Relaxed surfaces of K3Mg2Cl7 (I4/mmm)

Miller indices refer to the conventional cell with roughly a = 5.0 Å, c = 25.4 Å. A slab's termination, or an adsorbate's site, needn't be the most stable one. Unless it was free, the lattice is the bulk crystal's, which may come from another functional.

A (001) slab (7 Cl, 3 K and 2 Mg atoms), relaxed in r2SCAN+rVV10:
12
Lattice="4.9203 0 0 0 4.9203 0 0 0 25.498" pbc="T T F"
Cl 0 0 7.779
K 2.46 2.46 8.195
Mg 0 0 10.216
Cl 2.46 0 10.333
Cl 0 2.46 10.333
Cl 0 0 12.749
K 2.46 2.46 12.749
Cl 2.46 0 15.165
Cl 0 2.46 15.165
Mg 0 0 15.282
K 2.46 2.46 17.303
Cl 0 0 17.719

A (101) slab (42 Cl, 18 K and 12 Mg atoms), relaxed in r2SCAN+rVV10 with the first 30 atoms held:
72
Lattice="9.8405 0 0 -2.4601 12.8591 0 0 0 30.0481" pbc="T T F"
Cl 0 9.539 12.146
Cl 4.92 9.539 12.146
K 2.46 11.918 12.609
K 7.38 11.918 12.609
Cl 2.46 1.437 13.073
Cl 7.38 1.437 13.073
K 0 3.565 13.488
K 4.92 3.565 13.488
Cl 0 6.57 14.073
Cl 4.92 6.57 14.073
Mg 0 8.975 14.542
Mg 4.92 8.975 14.542
Cl 2.46 9.069 14.56
Cl 7.38 9.069 14.56
Cl 0 11.447 15.024
Cl 4.92 11.447 15.024
Cl 0 0.967 15.488
Cl 4.92 0.967 15.488
Mg 2.46 1.06 15.506
Mg 7.38 1.06 15.506
Cl 2.46 3.465 15.975
Cl 7.38 3.465 15.975
K 2.46 6.47 16.56
K 7.38 6.47 16.56
Cl 0 8.598 16.975
Cl 4.92 8.598 16.975
K 2.46 10.977 17.439
K 7.38 10.977 17.439
Cl 2.46 0.496 17.902
Cl 7.38 0.496 17.902
K -0.005 0.285 8.176
Cl 7.553 2.548 8.232
Cl 2.285 2.553 8.233
K 4.921 4.364 8.962
K -0.002 4.501 9.128
Cl 7.374 9.972 9.169
Cl 4.928 7.437 9.428
Cl -0.008 7.483 9.421
Cl 2.466 10.016 9.468
Mg 0.009 9.84 9.774
Mg 4.915 9.81 9.768
Cl -0.121 12.292 10.056
Cl 5.04 12.285 10.065
Mg 2.482 1.969 10.575
Mg 7.357 1.955 10.573
Cl 4.918 1.763 10.68
Cl 0 1.878 10.836
Cl 2.518 4.377 11.239
Cl 7.321 4.369 11.236
K 2.476 7.412 11.682
K 7.364 7.385 11.711
K 4.936 2.651 18.337
K -0.015 2.623 18.366
Cl -0.058 5.658 18.809
Cl 4.979 5.666 18.812
Cl 2.46 8.157 19.212
Cl 7.382 8.273 19.368
Mg -0.022 8.066 19.473
Mg 4.944 8.08 19.475
Cl 0.121 10.603 19.992
Cl 4.8 10.609 19.983
Mg 2.451 0.195 20.274
Mg 7.385 0.226 20.28
Cl 9.835 0.019 20.58
Cl 2.469 2.552 20.627
Cl 7.373 2.599 20.62
Cl 4.927 0.063 20.879
K 2.462 5.534 20.92
K 7.38 5.671 21.086
Cl 0.175 7.482 21.816
Cl 4.747 7.487 21.816
K 2.465 9.75 21.872

A (100) slab (35 Cl, 15 K and 10 Mg atoms), relaxed in r2SCAN+rVV10:
60
Lattice="4.9203 0 0 0 25.2432 0 0 0 25.4005" pbc="T T F"
Cl 0 12.622 7.472
Cl 2.46 10.174 7.555
Cl 2.46 15.07 7.555
Cl 2.46 2.465 7.731
Cl 2.46 22.778 7.731
Mg 0 10.157 7.834
Mg 0 15.086 7.834
Cl 0 7.728 7.982
Cl 0 17.516 7.982
K 0 4.69 8.143
K 0 20.553 8.143
K 0 0 8.173
K 2.46 12.622 10.049
Mg 2.46 2.535 10.177
K 2.46 8.136 10.157
Cl 0 10.379 10.226
Cl 0 14.864 10.226
K 2.46 17.107 10.157
Mg 2.46 22.708 10.177
Cl 2.46 0 10.272
Cl 0 2.42 10.305
Cl 2.46 5.001 10.266
Cl 2.46 20.242 10.266
Cl 0 22.824 10.305
K 0 0 12.7
Cl 2.46 2.453 12.7
K 0 4.645 12.7
Cl 0 7.709 12.7
Mg 0 10.157 12.7
Cl 2.46 10.192 12.7
Cl 0 12.622 12.7
Mg 0 15.086 12.7
Cl 2.46 15.051 12.7
Cl 0 17.534 12.7
K 0 20.599 12.7
Cl 2.46 22.79 12.7
Cl 2.46 0 15.128
Cl 0 2.42 15.095
Cl 2.46 5.001 15.134
Cl 2.46 20.242 15.134
Cl 0 22.824 15.095
Mg 2.46 2.535 15.223
K 2.46 8.136 15.243
Cl 0 10.379 15.175
Cl 0 14.864 15.175
K 2.46 17.107 15.243
Mg 2.46 22.708 15.223
K 2.46 12.622 15.351
K 0 0 17.227
K 0 4.69 17.257
K 0 20.553 17.257
Cl 0 7.728 17.418
Cl 0 17.516 17.418
Mg 0 10.157 17.566
Mg 0 15.086 17.566
Cl 2.46 2.465 17.669
Cl 2.46 22.778 17.669
Cl 2.46 10.174 17.845
Cl 2.46 15.07 17.845
Cl 0 12.622 17.928
